Relaxed structures: R3m GeTe(11-20) on P3121 Se(10-10)

5 cells of GeTe(11-20) on 6 of Se(10-10), with [4-40-1] along [2-42-3]; the film is strained by +4.2% and −3.6% in the plane and −0.4% along its normal. The learned potential PET-MAD placed the film on the substrate, for up to three pairs of terminations. DFT then relaxed up to 6 Å on each side of the interface, with the rest of the substrate held and the rest of the film rigid, and the same atoms of each slab alone.

The interface (55 Ge, 108 Se and 55 Te atoms), relaxed in r2SCAN+rVV10:
218
Lattice="8.6239 5.0312 0 -8.6239 10.0624 0 0 0 57.6" pbc="T T F"
Se -1.71 4.926 6.644
Se 2.602 4.926 6.644
Se 6.913 4.926 6.644
Se -6.022 9.957 6.644
Se -1.71 9.957 6.644
Se 2.602 9.957 6.644
Se 1.185 1.598 7.423
Se -3.127 6.629 7.423
Se 1.184 6.629 7.423
Se 5.496 6.629 7.423
Se -3.127 11.66 7.423
Se 1.185 11.66 7.423
Se -1.692 3.26 8.339
Se 2.619 3.26 8.339
Se -6.005 8.291 8.339
Se -1.692 8.291 8.339
Se 2.619 8.291 8.339
Se -1.693 13.322 8.339
Se -3.856 5.018 10.524
Se 0.456 5.018 10.524
Se 4.767 5.018 10.524
Se -8.168 10.05 10.524
Se -3.856 10.05 10.524
Se 0.456 10.05 10.524
Se -0.982 1.677 11.368
Se -5.294 6.708 11.368
Se -0.982 6.708 11.368
Se 3.33 6.708 11.368
Se -5.294 11.74 11.368
Se -0.982 11.74 11.368
Se 0.491 3.354 12.219
Se 4.803 3.354 12.219
Se -3.821 8.385 12.219
Se 0.491 8.385 12.219
Se 4.803 8.385 12.219
Se 0.491 13.417 12.219
Se -1.665 5.031 14.252
Se 2.647 5.031 14.252
Se 6.959 5.031 14.252
Se -5.977 10.062 14.252
Se -1.665 10.062 14.252
Se 2.647 10.062 14.252
Se 1.174 1.677 15.102
Se -3.138 6.708 15.102
Se 1.174 6.708 15.102
Se 5.486 6.708 15.102
Se -3.138 11.74 15.102
Se 1.174 11.74 15.102
Se -1.665 3.354 15.953
Se 2.647 3.354 15.953
Se -5.977 8.385 15.953
Se -1.665 8.385 15.953
Se 2.647 8.385 15.953
Se -1.665 13.417 15.953
Se -3.821 5.031 17.986
Se 0.491 5.031 17.986
Se 4.803 5.031 17.986
Se -8.133 10.062 17.986
Se -3.821 10.062 17.986
Se 0.491 10.062 17.986
Se -0.982 1.677 18.837
Se -5.294 6.708 18.837
Se -0.982 6.708 18.837
Se 3.33 6.708 18.837
Se -5.294 11.74 18.837
Se -0.982 11.74 18.837
Se 0.491 3.354 19.688
Se 4.803 3.354 19.688
Se -3.821 8.385 19.688
Se 0.491 8.385 19.688
Se 4.803 8.385 19.688
Se 0.491 13.417 19.688
Se -1.665 5.031 21.72
Se 2.647 5.031 21.72
Se 6.959 5.031 21.72
Se -5.977 10.062 21.72
Se -1.665 10.062 21.72
Se 2.647 10.062 21.72
Se 1.171 1.694 22.511
Se 1.157 6.721 22.537
Se 1.169 11.771 22.497
Se 5.5 6.698 22.615
Se -3.127 11.716 22.634
Se -3.099 6.697 22.651
Se -1.663 3.356 23.425
Se 2.624 3.359 23.416
Se -6.036 8.405 23.432
Se -1.611 8.393 23.42
Se 2.579 8.409 23.444
Se -1.685 13.427 23.441
Se 0.427 10.284 25.318
Se 0.269 0.202 25.414
Se 0.476 5.134 25.385
Se 4.724 4.934 25.813
Se -3.615 9.877 25.87
Se -3.79 4.84 25.973
Se -5.259 11.521 26.214
Se -0.925 6.814 26.369
Se -5.262 6.567 26.531
Se 3.171 6.579 26.505
Se -0.911 11.896 26.506
Se -0.942 1.848 26.609
Se 0.481 8.601 27.021
Se 0.712 3.487 27.088
Se 0.624 13.615 27.076
Se 4.427 3.206 27.459
Se -3.945 8.287 27.626
Se 4.578 8.184 27.665
Te -1.795 4.101 30.048
Te 5.107 5.236 29.969
Te -5.267 11.095 30.026
Te 1.544 12.031 30.024
Ge 0.993 2.23 30.149
Ge -4.222 5.175 30.078
Ge 2.684 6.27 30.145
Te -0.155 7.939 30.163
Ge -2.487 9.237 30.157
Ge -0.811 13.274 30.155
Ge 6.023 6.872 31.908
Ge -6.125 8.73 31.91
Te -0.142 0.464 31.977
Ge 4.247 2.684 31.993
Te 1.6 4.45 32.004
Ge -0.905 5.758 32.009
Te -3.601 7.497 31.977
Te 3.315 8.469 31.978
Ge 0.795 9.747 31.968
Te -1.866 11.5 32.046
Te -5.314 11.05 34.15
Ge 0.812 2.023 34.229
Te -1.872 3.948 34.225
Te 5.053 5.019 34.154
Ge 2.571 6.026 34.235
Te -0.142 8 34.202
Ge -2.626 9.06 34.224
Ge 4.287 10.052 34.247
Te 1.592 12.046 34.171
Ge -0.9 13.088 34.245
Te -0.158 0.386 36.261
Ge 4.235 2.544 36.259
Te 1.567 4.411 36.261
Ge -0.939 5.563 36.259
Ge 5.96 6.569 36.259
Te -3.607 7.43 36.261
Te 3.292 8.436 36.261
Ge -6.113 8.582 36.259
Ge 0.786 9.588 36.259
Te -1.882 11.455 36.261
Ge 0.786 2.041 38.339
Te -1.883 3.908 38.341
Te 5.017 4.914 38.341
Ge 2.51 6.066 38.339
Te -0.158 7.933 38.341
Ge -2.664 9.085 38.339
Ge 4.235 10.091 38.339
Te -5.332 10.952 38.341
Te 1.567 11.958 38.341
Ge -0.939 13.11 38.339
Te -0.158 0.386 40.421
Ge 4.235 2.544 40.419
Te 1.567 4.411 40.421
Ge -0.939 5.563 40.419
Ge 5.96 6.569 40.419
Te -3.607 7.43 40.421
Te 3.292 8.436 40.421
Ge -6.113 8.582 40.419
Ge 0.786 9.588 40.419
Te -1.882 11.455 40.421
Ge 0.786 2.041 42.499
Te -1.883 3.908 42.501
Te 5.017 4.914 42.501
Ge 2.51 6.066 42.499
Te -0.158 7.933 42.501
Ge -2.664 9.085 42.499
Ge 4.235 10.091 42.499
Te -5.332 10.952 42.501
Te 1.567 11.958 42.501
Ge -0.939 13.11 42.499
Te -0.158 0.386 44.581
Ge 4.235 2.544 44.58
Te 1.567 4.411 44.581
Ge -0.939 5.563 44.58
Ge 5.96 6.569 44.58
Te -3.607 7.43 44.581
Te 3.292 8.436 44.581
Ge -6.113 8.582 44.58
Ge 0.786 9.588 44.58
Te -1.883 11.455 44.581
Ge 0.841 2.015 46.594
Ge 2.566 6.04 46.594
Ge -2.608 9.059 46.594
Ge 4.291 10.065 46.594
Ge -0.884 13.084 46.594
Te -1.855 3.966 46.672
Te 5.044 4.972 46.672
Te -0.13 7.991 46.672
Te -5.305 11.01 46.672
Te 1.595 12.016 46.672
Te -0.152 0.451 48.832
Te 1.572 4.476 48.832
Te -3.602 7.494 48.832
Te 3.297 8.501 48.832
Te -1.877 11.519 48.832
Ge 4.221 2.721 49.008
Ge -0.953 5.74 49.008
Ge 5.946 6.746 49.008
Ge -6.128 8.759 49.008
Ge 0.772 9.765 49.008
Ge 0.934 2.248 50.636
Ge -4.24 5.266 50.636
Ge 2.659 6.273 50.636
Ge -2.515 9.291 50.636
Ge -0.791 13.316 50.636
Te -1.879 4.015 50.919
Te 5.02 5.022 50.919
Te -0.154 8.04 50.919
Te -5.328 11.059 50.919
Te 1.571 12.065 50.919

The strained slab of R3m GeTe(11-20) alone (55 Ge and 55 Te atoms), relaxed in r2SCAN+rVV10:
110
Lattice="8.6239 5.0312 0 -8.6239 10.0624 0 0 0 34.56" pbc="T T F"
Te -1.897 4.123 6.84
Te 5.002 5.129 6.839
Te -0.173 8.147 6.84
Te -5.348 11.166 6.84
Te 1.551 12.172 6.84
Ge 0.926 2.307 7.074
Ge -4.248 5.326 7.074
Ge 2.652 6.333 7.074
Ge -2.524 9.351 7.074
Ge -0.799 13.375 7.074
Ge 4.216 2.814 8.743
Ge -0.958 5.832 8.743
Ge 5.942 6.839 8.743
Ge -6.132 8.851 8.743
Ge 0.767 9.857 8.743
Te -0.164 0.503 8.888
Te 1.561 4.528 8.888
Te -3.614 7.547 8.889
Te 3.286 8.554 8.888
Te -1.889 11.571 8.888
Te -1.876 4.068 11.017
Te 5.023 5.074 11.017
Te -0.151 8.093 11.017
Te -5.326 11.112 11.016
Te 1.573 12.118 11.017
Ge 0.82 2.086 11.117
Ge -4.354 5.105 11.118
Ge 2.545 6.111 11.118
Ge -2.629 9.13 11.118
Ge -0.905 13.155 11.118
Te -0.173 0.451 13.123
Ge 4.22 2.609 13.122
Te 1.552 4.476 13.123
Ge -0.955 5.628 13.122
Ge 5.945 6.634 13.122
Te -3.623 7.494 13.123
Te 3.276 8.501 13.123
Ge -6.129 8.646 13.122
Ge 0.77 9.652 13.122
Te -1.898 11.519 13.123
Ge 0.77 2.106 15.202
Te -1.898 3.972 15.203
Te 5.001 4.979 15.203
Ge 2.495 6.131 15.202
Te -0.173 7.997 15.203
Ge -2.679 9.149 15.202
Ge 4.22 10.156 15.202
Te -5.348 11.016 15.203
Te 1.551 12.022 15.203
Ge -0.955 13.174 15.202
Te -0.173 0.451 17.284
Ge 4.22 2.609 17.282
Te 1.552 4.476 17.284
Ge -0.955 5.628 17.282
Ge 5.945 6.634 17.282
Te -3.623 7.494 17.284
Te 3.276 8.501 17.284
Ge -6.129 8.646 17.282
Ge 0.77 9.652 17.282
Te -1.898 11.519 17.284
Ge 0.77 2.106 19.362
Te -1.898 3.972 19.364
Te 5.001 4.979 19.364
Ge 2.495 6.131 19.362
Te -0.173 7.997 19.364
Ge -2.679 9.149 19.362
Ge 4.22 10.156 19.362
Te -5.348 11.016 19.364
Te 1.551 12.022 19.364
Ge -0.955 13.174 19.362
Te -0.173 0.451 21.444
Ge 4.22 2.609 21.442
Te 1.552 4.476 21.444
Ge -0.955 5.628 21.442
Ge 5.945 6.634 21.442
Te -3.623 7.494 21.444
Te 3.276 8.501 21.444
Ge -6.129 8.646 21.442
Ge 0.77 9.652 21.442
Te -1.898 11.519 21.444
Ge 0.826 2.08 23.457
Te -1.871 4.031 23.535
Te 5.029 5.037 23.535
Ge -4.349 5.099 23.457
Ge 2.551 6.105 23.457
Te -0.146 8.056 23.535
Ge -2.624 9.124 23.457
Te -5.32 11.074 23.535
Te 1.579 12.081 23.535
Ge -0.899 13.149 23.457
Te -0.168 0.515 25.695
Te 1.557 4.54 25.695
Te -3.617 7.559 25.695
Te 3.282 8.565 25.695
Te -1.893 11.584 25.695
Ge 4.206 2.786 25.87
Ge -0.969 5.804 25.87
Ge 5.931 6.811 25.87
Ge -6.143 8.823 25.87
Ge 0.756 9.829 25.87
Ge 0.919 2.312 27.498
Ge -4.256 5.331 27.498
Ge 2.643 6.337 27.498
Ge -2.531 9.356 27.498
Ge -0.806 13.381 27.498
Te -1.894 4.08 27.781
Te 5.005 5.086 27.781
Te -0.169 8.105 27.781
Te -5.344 11.124 27.781
Te 1.555 12.13 27.781
